Relaxed structures: P63/mmc NbSe2(0001) on Pnma Co2Si(001)

7 cells of NbSe2(0001) on 4 of Co2Si(001), with [1-100] along [1-10]; the film is strained by +0.6% and −4.2% in the plane and +1.3% along its normal. The learned potential PET-MAD placed the film on the substrate, for up to three pairs of terminations. DFT then relaxed up to 6 Å on each side of the interface, with the rest of the substrate held and the rest of the film rigid, and the same atoms of each slab alone.

The interface (64 Co, 14 Nb, 28 Se and 32 Si atoms), relaxed in r2SCAN+rVV10:
138
Lattice="3.6593 4.7977 0 -10.9778 4.7977 0 0 0 38.4" pbc="T T F"
Co -2.745 1.403 7
Co 0.914 1.402 7
Co -6.404 6.2 7
Co -2.745 6.2 7
Si -6.407 3.732 7.152
Si -2.747 3.732 7.152
Si 0.912 3.732 7.152
Si -6.407 8.529 7.152
Co -8.235 4.981 7.915
Co -4.576 4.981 7.915
Co -0.917 4.981 7.915
Co 2.743 4.981 7.915
Co -4.577 2.614 8.27
Co -0.918 2.614 8.27
Co -8.236 7.412 8.27
Co -4.577 7.412 8.27
Si -2.746 1.503 9.184
Si 0.913 1.503 9.184
Si -6.405 6.301 9.184
Si -2.746 6.301 9.184
Co -6.405 3.973 9.446
Co -2.745 3.973 9.446
Co 0.914 3.973 9.446
Co -6.405 8.771 9.446
Co -0.917 0.811 10.286
Co -8.235 5.609 10.286
Co -4.576 5.609 10.286
Co -0.917 5.609 10.286
Si -4.574 3.324 10.568
Si -0.915 3.324 10.568
Si -8.233 8.122 10.568
Si -4.574 8.122 10.568
Co -2.744 2.221 11.385
Co 0.915 2.221 11.385
Co -6.404 7.018 11.385
Co -2.744 7.018 11.385
Co -10.063 4.617 11.817
Co -6.404 4.617 11.817
Co -2.745 4.617 11.817
Co 0.914 4.617 11.817
Si -0.915 0.953 12.584
Si -8.233 5.751 12.584
Si -4.574 5.751 12.584
Si -0.915 5.751 12.584
Co -4.574 3.225 12.87
Co -0.915 3.225 12.87
Co -8.233 8.023 12.87
Co -4.574 8.023 12.87
Co -2.744 1.573 13.775
Co 0.915 1.573 13.775
Co -6.404 6.37 13.775
Co -2.745 6.37 13.775
Si -6.404 3.844 14.061
Si -2.744 3.844 14.061
Si 0.915 3.844 14.061
Si -6.404 8.642 14.061
Co -8.234 4.997 14.839
Co -0.909 4.995 14.823
Co 2.753 4.995 14.842
Co -4.578 5.002 14.851
Co -4.574 2.602 15.267
Co -0.902 2.602 15.278
Co -8.22 7.405 15.291
Co -4.582 7.409 15.298
Si -2.72 1.453 16.067
Si 0.932 1.453 16.063
Si -6.406 6.28 16.095
Si -2.755 6.289 16.085
Co -2.725 3.994 16.336
Co 0.94 3.961 16.349
Co -6.452 3.98 16.383
Co -6.373 8.759 16.407
Co -0.873 0.818 17.217
Co -8.231 5.632 17.221
Co -0.908 5.636 17.172
Co -4.583 5.656 17.233
Si -0.902 3.341 17.535
Si -4.575 3.36 17.451
Si -8.214 8.121 17.606
Si -4.58 8.194 17.771
Co -2.731 2.207 18.33
Co 0.896 2.193 18.371
Co -2.733 6.993 18.407
Co -6.377 6.979 18.471
Co -2.679 4.617 18.695
Co 0.981 4.637 18.671
Co -6.367 4.61 18.784
Co -10.192 4.612 18.869
Si -8.259 5.763 19.422
Si -0.844 5.841 19.404
Si -1.011 1.167 19.483
Si -4.505 5.785 19.476
Co -4.524 3.282 19.676
Co -0.747 3.476 19.824
Co -8.317 7.93 19.916
Co -4.643 8.186 20.198
Se -6.64 8.564 21.49
Se 1.121 2.506 21.647
Se -7.116 4.983 21.682
Se -3.986 6.395 21.812
Se -1.925 1.012 21.892
Se -4.506 3.045 21.925
Se -1.422 4.336 21.91
Nb -7.83 6.914 23.306
Nb 0.092 0.76 23.392
Nb -4.755 8.284 23.378
Nb 0.576 4.208 23.54
Nb -5.277 4.887 23.513
Nb -2.058 6.246 23.526
Nb -2.584 2.784 23.624
Se -6.649 8.473 25.037
Se 1.28 2.314 25.086
Se -7.246 5.092 25.078
Se -4.051 6.501 25.135
Se -1.813 0.946 25.208
Se -4.57 3.059 25.229
Se -1.371 4.42 25.228
Se -0.731 2.55 28.174
Se -6.481 3.235 28.174
Se 2.406 3.92 28.174
Se -3.345 4.606 28.174
Se -9.095 5.291 28.174
Se -0.208 5.977 28.174
Se -5.958 6.662 28.174
Nb -0.052 0.709 29.845
Nb -2.666 2.765 29.845
Nb 0.471 4.136 29.845
Nb -5.28 4.822 29.845
Nb -2.143 6.192 29.845
Nb -7.893 6.878 29.845
Nb -4.757 8.248 29.845
Se -0.731 2.548 31.537
Se -6.481 3.233 31.537
Se 2.405 3.919 31.537
Se -3.345 4.604 31.537
Se -9.095 5.289 31.537
Se -0.208 5.975 31.537
Se -5.959 6.66 31.537

The strained slab of P63/mmc NbSe2(0001) alone (14 Nb and 28 Se atoms), relaxed in r2SCAN+rVV10:
42
Lattice="3.6593 4.7977 0 -10.9778 4.7977 0 0 0 23.04" pbc="T T F"
Se -1.836 0.999 6.654
Se 1.3 2.369 6.656
Se -4.45 3.057 6.657
Se -1.312 4.427 6.656
Se -7.065 5.111 6.656
Se -3.926 6.484 6.654
Se -6.541 8.539 6.653
Nb 0.097 0.783 8.346
Nb -2.513 2.841 8.346
Nb 0.625 4.211 8.346
Nb -5.129 4.902 8.345
Nb -1.992 6.267 8.346
Nb -7.74 6.956 8.346
Nb -4.61 8.323 8.346
Se -1.836 1 10.02
Se 1.301 2.368 10.019
Se -4.449 3.057 10.017
Se -1.312 4.426 10.019
Se -7.064 5.111 10.018
Se -3.926 6.483 10.02
Se -6.541 8.539 10.021
Se -0.654 2.615 12.995
Se -6.404 3.301 12.995
Se 2.482 3.986 12.995
Se -3.268 4.672 12.995
Se -9.018 5.357 12.995
Se -0.131 6.042 12.995
Se -5.882 6.728 12.995
Nb 0.025 0.775 14.665
Nb -2.589 2.831 14.665
Nb 0.547 4.202 14.665
Nb -5.203 4.888 14.665
Nb -2.067 6.258 14.665
Nb -7.817 6.944 14.665
Nb -4.68 8.314 14.665
Se -0.655 2.614 16.358
Se -6.405 3.299 16.358
Se 2.482 3.984 16.358
Se -3.268 4.67 16.358
Se -9.019 5.355 16.358
Se -0.132 6.041 16.358
Se -5.882 6.726 16.358
